Relaxed structures from a DFT study of one F atom on free-standing graphene with a single C vacancy

They can include metastable forms, forms that only their symmetry keeps from distorting, and reference structures, such as a clean host or a free molecule. Many lattices were held, and may come from another functional. Learned potentials proposed many of the starting structures, and made any amorphous part.

A sheet (71 C and 1 F atoms, net moment 1 μB), relaxed in r2SCAN+rVV10:
72
Lattice="14.7365 0 0 -7.3683 12.7622 0 0 0 14" pbc="T T F"
C 9.818 0.018 6.038
C 9.783 1.435 6.023
C 12.202 1.463 6.012
C 11 2.156 6.002
C 11.017 3.572 6.023
C 12.261 4.25 6.037
C 7.367 0.003 6.096
C 12.276 0.055 6.062
C 7.342 1.422 6.118
C 8.561 2.141 6.071
C 13.458 2.102 6.062
C -1.252 3.526 6.063
C 8.565 3.562 6.101
C -0.018 4.209 6.123
C 9.795 4.277 6.071
C 0.001 5.643 6.107
C -2.461 5.665 6.062
C 9.807 5.692 6.118
C -1.221 6.361 6.075
C 1.226 6.362 6.146
C 11.049 6.38 6.096
C -3.672 7.793 6.141
C -1.211 7.782 6.087
C 1.243 7.79 6.122
C -2.435 8.492 6.125
C 0.018 8.497 6.092
C 2.471 8.518 6.146
C 0.023 9.919 6.087
C 2.481 9.939 6.107
C -1.204 10.624 6.125
C 1.248 10.638 6.075
C 3.714 10.673 6.123
C -1.218 12.045 6.141
C 1.231 12.06 6.062
C 3.689 12.082 6.063
C -0.168 1.267 6.174
C 6.111 2.126 6.201
C 1.172 3.443 6.222
C 6.112 3.549 6.21
C 2.412 4.198 6.249
C 4.882 4.25 6.243
C 7.34 4.27 6.171
C 2.441 5.641 6.206
C 4.899 5.679 6.238
C 7.35 5.693 6.21
C 3.676 6.385 6.224
C 6.128 6.409 6.243
C 8.582 6.406 6.201
C 3.703 7.826 6.206
C -4.895 8.503 6.243
C 4.939 8.574 6.249
C -2.423 9.907 6.18
C 4.972 10.025 6.222
C 6.187 12.273 6.174
C -2.443 12.749 6.243
C 4.891 1.405 6.283
C 1.124 1.964 6.309
C 3.651 3.518 6.279
C 6.146 7.84 6.279
C 8.597 7.823 6.283
C -3.639 10.609 6.325
C 6.229 10.806 6.309
C 3.641 2.094 6.354
C 7.375 8.561 6.354
C -4.863 9.907 6.38
C -3.643 12.02 6.38
C 2.421 1.359 6.49
C 7.401 9.985 6.49
C -6.064 10.601 6.673
C -4.845 12.712 6.673
C -5.912 11.921 7.093
F -6.783 12.424 7.998
